Relaxed crystal structures

MnGaSn (P4/nmm), relaxed in r2SCAN:
{"group": "P4/nmm", "origin": 2, "cell": {"a": 4.256, "c": 6.264}, "sites": [["Mn", "2a", 0.75, 0.25, 0], ["Ga", "2c", 0.25, 0.25, 0.2633], ["Sn", "2c", 0.25, 0.25, 0.6995]]}
